Relaxed crystal structures

Ag3CuTeSe (I213), relaxed in HSE06+D3:
{"group": "I2_13", "cell": {"a": 9.922}, "sites": [["Cu", "8a", 0.1286, 0.1286, 0.1286], ["Te", "8a", 0.2735, 0.2735, 0.2735], ["Se", "8a", 0.9934, 0.9934, 0.9934], ["Ag", "12b", 0.3672, 0, 0.25], ["Ag", "12b", 0.8983, 0, 0.25]]}

Tl3CuTeSe (I213), relaxed in HSE06+D3:
{"group": "I2_13", "cell": {"a": 11.606}, "sites": [["Cu", "8a", 0.1234, 0.1234, 0.1234], ["Te", "8a", 0.2443, 0.2443, 0.2443], ["Se", "8a", 0.0107, 0.0107, 0.0107], ["Tl", "12b", 0.4041, 0, 0.25], ["Tl", "12b", 0.8879, 0, 0.25]]}

CuAu3TeSe (R3m), relaxed in HSE06+D3:
{"group": "R3m", "cell": {"a": 6.502, "c": 12.005}, "sites": [["Cu", "3a", 0, 0, 0], ["Te", "3a", 0, 0, 0.2048], ["Se", "3a", 0, 0, 0.8084], ["Au", "9b", 0.5065, 0.4935, 0.0069]]}

Ag3CuTeS (P21), relaxed in HSE06+D3:
{"group": "P2_1", "cell": {"a": 4.371, "b": 6.652, "c": 8, "beta": 99.69}, "sites": [["Cu", "2a", 0.5474, 0.995, 0.0465], ["S", "2a", 0.2247, 0.2004, 0.8806], ["Te", "2a", 0.425, 0.6847, 0.6524], ["Ag", "2a", 0.1079, 1.0344, 0.5393], ["Ag", "2a", -0.0012, 0.3201, 0.1392], ["Ag", "2a", 0.3271, 0.7516, 0.2916]]}

Ag3CuTeS (I213), relaxed in HSE06+D3:
{"group": "I2_13", "cell": {"a": 9.781}, "sites": [["Cu", "8a", 0.1321, 0.1321, 0.1321], ["Te", "8a", 0.2785, 0.2785, 0.2785], ["S", "8a", 0.0023, 0.0023, 0.0023], ["Ag", "12b", 0.3804, 0, 0.25], ["Ag", "12b", 0.9028, 0, 0.25]]}

Ag3CuTeS (P21), relaxed in HSE06+D3:
{"group": "P2_1", "cell": {"a": 7.999, "b": 6.577, "c": 8.764, "beta": 100.39}, "sites": [["Ag", "2a", 0.0054, 0, 0.316], ["Ag", "2a", 0.0587, 0.0859, 0.7972], ["Ag", "2a", 0.1901, 0.8616, 0.0829], ["Ag", "2a", 0.2314, 0.8318, 0.5926], ["Ag", "2a", 0.3422, 0.3685, 0.744], ["Ag", "2a", 0.3902, 0.2278, 0.249], ["Cu", "2a", 0.456, 0.5452, 0.4758], ["Cu", "2a", 0.4441, 0.6474, 0.9933], ["Te", "2a", 0.1419, 0.3656, 0.4278], ["Te", "2a", 0.1638, 0.422, 0.9911], ["S", "2a", 0.3784, 0.8412, 0.3563], ["S", "2a", 0.3765, 0.9349, 0.8646]]}

Ag3CuTeS (P4332), relaxed in HSE06+D3:
{"group": "P4_332", "cell": {"a": 9.827}, "sites": [["Cu", "4a", 0.125, 0.125, 0.125], ["Cu", "4b", 0.625, 0.625, 0.625], ["S", "8c", 0.2526, 0.2526, 0.2526], ["Te", "8c", 0.7715, 0.7715, 0.7715], ["Ag", "24e", 0.3677, 0.0048, 0.258]]}

Ag3CuTeS (I41md), relaxed in HSE06+D3:
{"group": "I4_1md", "cell": {"a": 9.245, "c": 11.388}, "sites": [["Ag", "8b", 0, 0.1574, 0], ["Ag", "16c", 0.1705, 0.259, 0.6146], ["Cu", "4a", 0, 0, 0.3379], ["Cu", "4a", 0, 0, 0.563], ["Te", "8b", 0, 0.2359, 0.2291], ["S", "8b", 0, 0.2685, 0.7964]]}

Ag3CuTeS (P1), relaxed in HSE06+D3:
{"group": "P1", "cell": {"a": 9.104, "b": 9.136, "c": 8.363, "alpha": 58.77, "beta": 58.74, "gamma": 89.6}, "sites": [["Ag", "1a", 0.015, 0.165, 0], ["Ag", "1a", 1.0341, 0.8704, -0.0483], ["Ag", "1a", 0.8693, 0.257, 0.5301], ["Ag", "1a", 0.6024, 0.3158, 0.4406], ["Ag", "1a", 0.5311, 0.6636, 0.2434], ["Ag", "1a", 0.5049, 0.1543, 0.2713], ["Ag", "1a", 0.1984, 0.6709, 0.2253], ["Ag", "1a", 0.1743, 0.1437, 0.2387], ["Ag", "1a", 0.389, 0.7976, 0.7361], ["Ag", "1a", 0.4016, 0.4662, 0.7335], ["Ag", "1a", 0.8544, 0.8734, 0.7419], ["Ag", "1a", 0.8708, 0.4304, 0.7433], ["Cu", "1a", 0.6835, 0.682, 0.6815], ["Cu", "1a", 0.3885, 0.936, 0.2013], ["Cu", "1a", 0.3903, 0.4611, 0.0998], ["Cu", "1a", 0.1861, 0.6357, 0.6068], ["Te", "1a", 0.7464, 0.0311, 0.446], ["Te", "1a", 0.7805, 0.5802, 0.4204], ["Te", "1a", 0.7369, 0.025, 0.9907], ["Te", "1a", 0.3137, 0.0485, 0.9146], ["S", "1a", 0.2065, 0.424, 0.5606], ["S", "1a", 0.1902, 0.8901, 0.5716], ["S", "1a", 0.1616, 0.4658, 0.0823], ["S", "1a", 0.6591, 0.4994, 0.0318]]}

Ag3CuTeS (P21/m), relaxed in HSE06+D3:
{"group": "P2_1/m", "cell": {"a": 4.378, "b": 6.966, "c": 7.479, "beta": 90.21}, "sites": [["Ag", "2e", 0.4929, 0.25, 0.9564], ["Ag", "4f", 0.3544, 0.0296, 0.3279], ["Cu", "2a", 0, 0, 0], ["Te", "2e", 0.1913, 0.25, 0.6376], ["S", "2e", 0.9263, 0.25, 0.1722]]}
